Relaxed structures from a DFT study of gaseous Cu(OiPr); name: isopropoxocopper

They can include metastable forms and fragments. An ion may have rearranged or come apart. Learned potentials proposed many of the starting structures.

The neutral form of Cu(OiPr) (3 C, 1 Cu, 7 H and 1 O atoms, singlet), relaxed in ωB97X-D3(BJ):
12
pbc="F F F"
Cu -0.962 1.557 1.867
C -0.224 -1.227 0.442
C -0.459 0.045 -0.371
C 0.859 0.76 -0.659
O -1.386 0.892 0.247
H 0.422 -1.936 -0.085
H -1.177 -1.712 0.662
H 0.259 -0.97 1.395
H -0.9 -0.25 -1.337
H 1.348 1.027 0.288
H 0.671 1.68 -1.217
H 1.549 0.133 -1.232

The cation of Cu(OiPr) (3 C, 1 Cu, 7 H and 1 O atoms, charge +1, doublet), relaxed in ωB97X-D3(BJ):
12
pbc="F F F"
Cu -1.202 1.757 1.773
C -0.035 -1.402 0.22
C -0.437 -0.002 -0.359
C 0.725 0.967 -0.43
O -1.454 0.422 0.469
H 0.714 -1.807 -0.462
H -0.897 -2.065 0.262
H 0.401 -1.282 1.213
H -0.893 -0.209 -1.339
H 1.183 1.086 0.561
H 0.395 1.939 -0.806
H 1.5 0.597 -1.103

The anion of Cu(OiPr) (3 C, 1 Cu, 7 H and 1 O atoms, charge -1, doublet), relaxed in ωB97X-D3(BJ):
12
pbc="F F F"
Cu -1.002 1.644 1.977
C -0.214 -1.236 0.428
C -0.474 0.055 -0.364
C 0.862 0.75 -0.671
O -1.36 0.889 0.277
H 0.436 -1.934 -0.118
H -1.165 -1.732 0.644
H 0.258 -0.986 1.385
H -0.905 -0.253 -1.342
H 1.349 1.03 0.269
H 0.676 1.667 -1.238
H 1.541 0.106 -1.247
